Relaxed crystal structures

TmOI (P4/nmm), relaxed in optB86b-vdW:
{"group": "P4/nmm", "origin": 2, "cell": {"a": 3.862, "c": 9.152}, "sites": [["Tm", "2c", 0.25, 0.25, 0.1168], ["O", "2a", 0.75, 0.25, 0], ["I", "2c", 0.25, 0.25, 0.6771]]}

LaOI (P4/nmm), relaxed in optB86b-vdW:
{"group": "P4/nmm", "origin": 2, "cell": {"a": 4.145, "c": 9.094}, "sites": [["La", "2c", 0.25, 0.25, 0.1306], ["O", "2a", 0.75, 0.25, 0], ["I", "2c", 0.25, 0.25, 0.6648]]}

LaOBr (P4/nmm), relaxed in optB86b-vdW:
{"group": "P4/nmm", "origin": 2, "cell": {"a": 4.139, "c": 7.403}, "sites": [["La", "2c", 0.25, 0.25, 0.1618], ["O", "2a", 0.75, 0.25, 0], ["Br", "2c", 0.25, 0.25, 0.6367]]}

YOBr (P4/nmm), relaxed in optB86b-vdW:
{"group": "P4/nmm", "origin": 2, "cell": {"a": 3.832, "c": 8.124}, "sites": [["Y", "2c", 0.25, 0.25, 0.1396], ["O", "2a", 0.75, 0.25, 0], ["Br", "2c", 0.25, 0.25, 0.6611]]}

LuOF (R-3m), relaxed in optB86b-vdW:
{"group": "R-3m", "cell": {"a": 3.625, "c": 21.978}, "sites": [["Lu", "6c", 0, 0, 0.3977], ["O", "6c", 0, 0, 0.296], ["F", "6c", 0, 0, 0.1162]]}

LaOF (R-3m), relaxed in optB86b-vdW:
{"group": "R-3m", "cell": {"a": 3.963, "c": 22.074}, "sites": [["La", "6c", 0, 0, 0.4026], ["O", "6c", 0, 0, 0.2952], ["F", "6c", 0, 0, 0.1198]]}

LaOCl (P4/nmm), relaxed in optB86b-vdW:
{"group": "P4/nmm", "origin": 2, "cell": {"a": 4.095, "c": 6.896}, "sites": [["La", "2c", 0.25, 0.25, 0.1762], ["O", "2a", 0.75, 0.25, 0], ["Cl", "2c", 0.25, 0.25, 0.6312]]}
